Relaxed structures: Hf2Co6B

In Hf2Co6B, one Hf atom in 8 was replaced by V or Zr. All runs used one cell of 36 atoms, in which the atoms and the lattice relaxed.

Hf2Co6B (P4/mmm), spin-polarized, relaxed in r2SCAN+rVV10:
{"group": "P4/mmm", "cell": {"a": 3.802, "c": 7.269}, "sites": [["B", "1c", 0.5, 0.5, 0], ["Co", "2e", 0, 0.5, 0.5], ["Co", "2f", 0, 0.5, 0], ["Co", "2h", 0.5, 0.5, 0.2672], ["Hf", "2g", 0, 0, 0.2588]]}

Hf2Co6B (P4/mmm), spin-polarized, relaxed in HSE06:
{"group": "P4/mmm", "cell": {"a": 3.809, "c": 7.451}, "sites": [["B", "1c", 0.5, 0.5, 0], ["Co", "2e", 0, 0.5, 0.5], ["Co", "2f", 0, 0.5, 0], ["Co", "2h", 0.5, 0.5, 0.262], ["Hf", "2g", 0, 0, 0.2598]]}

Hf2Co6B (P4/mmm), spin-polarized, relaxed in HISS (doubtful):
{"group": "P4/mmm", "cell": {"a": 4.095, "c": 6.88}, "sites": [["B", "1c", 0.5, 0.5, 0], ["Co", "2e", 0, 0.5, 0.5], ["Co", "2f", 0, 0.5, 0], ["Co", "2h", 0.5, 0.5, 0.2935], ["Hf", "2g", 0, 0, 0.2439]]}

V substituting for Hf in Hf2Co6B (P4/mmm), 1 in 8, spin-polarized, relaxed in r2SCAN (doubtful):
{"group": "I4mm", "cell": {"a": 7.584, "c": 14.555}, "sites": [["B", "8c", 0.2498, 0.2498, 0.0012], ["Co", "8c", 0.2444, 0.2444, 0.8673], ["Co", "8c", 0.2497, 0.2497, 0.6339], ["Co", "8d", 0, 0.2414, 0.7541], ["Co", "8d", 0, 0.2437, 0.9957], ["Co", "8d", 0, 0.2503, 0.4991], ["Co", "8d", 0, 0.2513, 0.2507], ["Hf", "2a", 0, 0, 0.1296], ["Hf", "2a", 0, 0, 0.3705], ["Hf", "2a", 0, 0, 0.6281], ["Hf", "4b", 0, 0.5, 0.1289], ["Hf", "4b", 0, 0.5, 0.3709], ["V", "2a", 0, 0, 0.8646]]}

V substituting for Hf in Hf2Co6B (P4/mmm), 1 in 8, spin-polarized, relaxed in PBEsol:
{"group": "I4mm", "cell": {"a": 7.555, "c": 14.397}, "sites": [["B", "8c", 0.2499, 0.2499, 0.0022], ["Co", "8c", 0.2437, 0.2437, 0.8671], ["Co", "8c", 0.2495, 0.2495, 0.6352], ["Co", "8d", 0, 0.2402, 0.754], ["Co", "8d", 0, 0.242, 0.9945], ["Co", "8d", 0, 0.2506, 0.2507], ["Co", "8d", 0, 0.2512, 0.4986], ["Hf", "2a", 0, 0, 0.1292], ["Hf", "2a", 0, 0, 0.3708], ["Hf", "2a", 0, 0, 0.6272], ["Hf", "4b", 0, 0.5, 0.1286], ["Hf", "4b", 0, 0.5, 0.3705], ["V", "2a", 0, 0, 0.8656]]}

V substituting for Hf in Hf2Co6B (P4/mmm), 1 in 8, spin-polarized, relaxed in r2SCAN+rVV10 (doubtful):
{"group": "I4mm", "cell": {"a": 7.563, "c": 14.495}, "sites": [["B", "8c", 0.2498, 0.2498, 0.0013], ["Co", "8c", 0.2445, 0.2445, 0.8671], ["Co", "8c", 0.2497, 0.2497, 0.6342], ["Co", "8d", 0, 0.2415, 0.754], ["Co", "8d", 0, 0.2435, 0.9956], ["Co", "8d", 0, 0.2504, 0.4991], ["Co", "8d", 0, 0.2513, 0.2507], ["Hf", "2a", 0, 0, 0.1295], ["Hf", "2a", 0, 0, 0.3706], ["Hf", "2a", 0, 0, 0.628], ["Hf", "4b", 0, 0.5, 0.1288], ["Hf", "4b", 0, 0.5, 0.371], ["V", "2a", 0, 0, 0.8649]]}

Zr substituting for Hf in Hf2Co6B (P4/mmm), 1 in 8, spin-polarized, relaxed in r2SCAN:
{"group": "I4mm", "cell": {"a": 7.63, "c": 14.609}, "sites": [["B", "8c", 0.2499, 0.2499, 0.9996], ["Co", "8c", 0.2492, 0.2492, 0.3665], ["Co", "8c", 0.25, 0.25, 0.6331], ["Co", "8d", 0, 0.2498, 0.5003], ["Co", "8d", 0, 0.25, 0.2499], ["Co", "8d", 0, 0.2503, 0.7498], ["Co", "8d", 0, 0.251, 0.0007], ["Hf", "2a", 0, 0, 0.1295], ["Hf", "2a", 0, 0, 0.3706], ["Hf", "2a", 0, 0, 0.6294], ["Hf", "4b", 0, 0.5, 0.1296], ["Hf", "4b", 0, 0.5, 0.3706], ["Zr", "2a", 0, 0, 0.8703]]}

Zr substituting for Hf in Hf2Co6B (P4/mmm), 1 in 8, spin-polarized, relaxed in PBEsol:
{"group": "I4mm", "cell": {"a": 7.597, "c": 14.465}, "sites": [["B", "8c", 0.2499, 0.2499, 0.9996], ["Co", "8c", 0.2494, 0.2494, 0.3658], ["Co", "8c", 0.25, 0.25, 0.6338], ["Co", "8d", 0, 0.2498, 0.5003], ["Co", "8d", 0, 0.2499, 0.2499], ["Co", "8d", 0, 0.2503, 0.7499], ["Co", "8d", 0, 0.2508, 0.0006], ["Hf", "2a", 0, 0, 0.129], ["Hf", "2a", 0, 0, 0.3711], ["Hf", "2a", 0, 0, 0.629], ["Hf", "4b", 0, 0.5, 0.1291], ["Hf", "4b", 0, 0.5, 0.3711], ["Zr", "2a", 0, 0, 0.8707]]}

Zr substituting for Hf in Hf2Co6B (P4/mmm), 1 in 8, spin-polarized, relaxed in r2SCAN+rVV10:
{"group": "I4mm", "cell": {"a": 7.609, "c": 14.55}, "sites": [["B", "8c", 0.2499, 0.2499, 0.9996], ["Co", "8c", 0.2492, 0.2492, 0.3662], ["Co", "8c", 0.25, 0.25, 0.6334], ["Co", "8d", 0, 0.2498, 0.5003], ["Co", "8d", 0, 0.25, 0.2499], ["Co", "8d", 0, 0.2503, 0.7498], ["Co", "8d", 0, 0.251, 0.0007], ["Hf", "2a", 0, 0, 0.1294], ["Hf", "2a", 0, 0, 0.3707], ["Hf", "2a", 0, 0, 0.6293], ["Hf", "4b", 0, 0.5, 0.1295], ["Hf", "4b", 0, 0.5, 0.3707], ["Zr", "2a", 0, 0, 0.8704]]}

Zr substituting for Hf in Hf2Co6B (P4/mmm), 1 in 8, spin-polarized, relaxed in HISS (doubtful):
{"group": "I4mm", "cell": {"a": 8.249, "c": 13.845}, "sites": [["B", "8c", 0.2497, 0.2497, 0.9996], ["Co", "8c", 0.2488, 0.2488, 0.3517], ["Co", "8c", 0.2493, 0.2493, 0.6478], ["Co", "8d", 0, 0.2455, 0.5002], ["Co", "8d", 0, 0.2509, 0.0008], ["Co", "8d", 0, 0.2515, 0.2471], ["Co", "8d", 0, 0.252, 0.7526], ["Hf", "2a", 0, 0, 0.1222], ["Hf", "2a", 0, 0, 0.3742], ["Hf", "2a", 0, 0, 0.6255], ["Hf", "4b", 0, 0.5, 0.1203], ["Hf", "4b", 0, 0.5, 0.3802], ["Zr", "2a", 0, 0, 0.8785]]}
